Relaxed surfaces of BaSrCa4Ru8Si8 (P-42m)

Miller indices refer to the conventional cell with roughly a = 7.5 Å, c = 7.8 Å. A slab's termination, or an adsorbate's site, needn't be the most stable one. Unless it was free, the lattice is the bulk crystal's, which may come from another functional.

A (311) slab (5 Ba, 20 Ca, 40 Ru, 40 Si and 5 Sr atoms), relaxed in r2SCAN with the first 44 atoms held:
110
Lattice="10.6441 0 0 4.8697 17.5999 0 0 0 27.9405" pbc="T T F"
Si 10.629 3.95 11.747
Ca 5.322 6.255 12.192
Sr 7.757 15.055 12.192
Ca 13.079 15.055 12.192
Si 8.888 0.412 12.302
Si 2.057 0.457 12.281
Si 5.488 2.577 12.385
Ru 9.05 12.193 12.396
Ru 11.937 12.232 12.377
Ru 10.631 7.989 12.512
Ru 5.04 16.589 12.605
Si 10.523 10.346 12.895
Ba 2.736 3.843 13.313
Ca 8.058 3.843 13.313
Ca 5.171 12.643 13.313
Si 12.546 6.897 13.409
Ru 4.036 0.975 13.519
Ru 6.91 1.025 13.496
Si 8.743 6.772 13.468
Si 5.293 8.98 13.531
Ru 10.474 14.382 13.631
Ru 10.657 5.382 13.724
Si 10.327 16.726 13.989
Ca 10.795 1.431 14.434
Ca 7.908 10.231 14.434
Sr 13.23 10.231 14.434
Si 8.587 13.188 14.544
Si 12.4 13.233 14.524
Ru 3.879 7.368 14.638
Ru 6.765 7.408 14.62
Si 5.187 15.352 14.628
Ru 5.46 3.165 14.755
Ru 10.513 11.765 14.848
Si 5.352 5.522 15.138
Ca 10.644 7.819 15.555
Ca 7.757 16.619 15.555
Ba 13.079 16.619 15.555
Si 3.571 1.948 15.71
Si 7.374 2.073 15.652
Ru 6.609 13.801 15.739
Si 10.765 4.156 15.773
Ru 14.378 13.751 15.762
Ru 5.303 9.558 15.873
Ru 5.486 0.558 15.966
Si 5.246 12.154 8.028
Ba 13.096 13.685 8.234
Ca 7.819 13.517 8.865
Si 10.83 0.955 9.128
Ru 3.755 10.709 9.097
Ru 6.587 10.717 9.178
Si 8.466 16.376 9.181
Ru 5.31 6.574 9.308
Si 12.274 16.478 9.279
Ru 10.399 15.192 9.44
Si 5.132 8.886 9.543
Sr 8.067 2.436 9.714
Ca 2.809 2.375 9.876
Ca 10.954 10.827 9.979
Si 3.513 5.376 10.123
Si 7.154 5.396 10.132
Ru 6.519 17.066 10.142
Si 10.744 7.25 10.238
Ru 14.255 17.051 10.163
Ru 5.148 12.844 10.29
Ru 5.354 3.932 10.533
Si 5.062 15.189 10.532
Ba 7.962 8.645 10.831
Ca 2.749 8.498 11.098
Si 13.864 11.67 11.143
Ca 10.307 17.522 11.137
Si 7.044 11.742 11.246
Ru 9.196 5.788 11.276
Ru 12.139 5.772 11.287
Si 10.468 13.774 11.291
Ru 10.785 1.615 11.385
Ru 5.149 10.253 11.558
Si 5.217 11.905 16.249
Ca 2.589 5.492 16.399
Ca 10.355 13.92 16.73
Ru 1.637 2.572 16.827
Sr 8.108 5.514 16.805
Si 3.409 8.407 16.841
Si 7.166 8.446 16.795
Si 10.465 10.568 16.823
Ru 9.376 2.524 16.871
Ru 5.273 6.968 17.029
Ru 5.186 15.905 17.002
Si 0.237 0.663 17.357
Ca 5.202 3.536 17.701
Si 10.463 16.632 17.84
Ru 9.212 8.858 17.914
Ru 12.011 8.916 17.939
Si 7.126 14.746 17.852
Si 13.897 14.672 17.904
Ca 13.182 11.72 17.999
Ru 10.847 4.715 18.127
Ru 5.202 13.378 18.117
Si 10.655 7.052 18.353
Ca 8.07 0.546 18.775
Ba 7.517 11.48 18.807
Si 2.091 3.575 18.918
Sr 3.056 0.473 18.956
Si 9.072 3.444 19.029
Ru 10.541 10.99 19.05
Ru 9.069 15.119 18.994
Ru 11.938 15.168 18.951
Ru 10.917 2.07 19.209
Ca 2.823 6.791 19.404
Si 10.569 13.304 19.508
Ca 5.043 15.85 19.886

A (210) slab (4 Ba, 16 Ca, 32 Ru, 32 Si and 4 Sr atoms), relaxed in r2SCAN with the first 32 atoms held:
88
Lattice="7.6324 0 0 0 16.5897 0 0 0 28.9032" pbc="T T F"
Si 1.315 15.117 12.121
Si 5.166 16.442 12.563
Ru 2.796 0.288 12.708
Ru 1.011 12.815 12.877
Si 6.317 7.251 12.979
Sr 0 1.659 13.165
Ca 0 9.954 13.165
Ca 3.816 9.954 13.165
Si 6.317 12.657 13.351
Ru 1.011 7.093 13.454
Ru 2.796 3.03 13.622
Si 5.166 3.466 13.767
Si 1.315 4.791 14.209
Ru 6.621 5.265 14.367
Ru 4.836 1.202 14.536
Si 2.466 12.215 14.677
Ba 3.816 6.636 14.824
Ca 0 14.931 14.824
Ca 3.816 14.931 14.824
Si 2.466 1.057 14.972
Ru 4.836 12.07 15.113
Ru 6.621 8.006 15.281
Si 1.315 8.481 15.439
Si 5.166 9.806 15.881
Ru 2.796 10.242 16.026
Ru 1.011 6.179 16.195
Si 6.317 0.615 16.297
Ca 0 3.318 16.483
Ca 3.816 3.318 16.483
Sr 0 11.613 16.483
Si 6.317 6.021 16.669
Ru 1.011 0.457 16.772
Ba 3.886 3.577 7.902
Ru 4.738 14.407 8.037
Si 2.516 8.947 8.093
Ca 0.127 11.555 8.246
Ca 4.007 11.691 8.271
Ru 4.76 8.77 8.578
Si 2.57 14.259 8.592
Ru 6.566 4.796 8.871
Si 1.246 5.188 8.926
Si 5.044 6.514 9.248
Ru 2.735 6.939 9.372
Ca 0.262 0.095 9.718
Ru 1.046 2.972 9.693
Si 6.239 13.901 9.687
Sr 7.585 8.163 9.785
Ca 4.066 16.496 9.844
Si 6.338 2.798 10.079
Ru 0.96 13.717 10.116
Ru 2.767 9.673 10.321
Si 5.169 10.086 10.488
Si 1.317 11.431 10.913
Ru 6.608 11.9 11.036
Si 2.491 2.224 11.333
Ru 4.796 7.837 11.252
Ca 3.779 4.957 11.488
Ca 7.6 4.956 11.564
Si 2.428 7.685 11.641
Ba 3.806 13.253 11.577
Ru 4.847 2.102 11.765
Ru 6.62 14.658 11.951
Ru 2.836 13.012 16.949
Si 5.196 13.445 17.088
Si 1.375 14.766 17.457
Ru 6.673 15.196 17.689
Ru 4.87 11.18 17.883
Si 2.433 5.589 18.014
Ca 7.577 8.18 18.13
Ca 3.696 8.431 18.346
Si 2.469 11.085 18.262
Ru 4.916 5.385 18.433
Ba 3.84 0.043 18.478
Ru 6.657 1.325 18.642
Si 1.304 1.886 18.776
Si 5.213 3.132 19.042
Ru 2.881 3.619 19.205
Ru 1.084 16.124 19.374
Si 6.367 10.375 19.53
Ca 0.238 13.085 19.708
Ru 1.07 10.267 19.891
Ca 4.021 13.067 19.86
Si 6.54 15.878 19.974
Sr 0.085 4.769 20.249
Ru 2.913 6.359 20.161
Si 5.29 6.827 20.19
Si 1.362 8.013 20.663
Ru 6.71 8.461 20.882
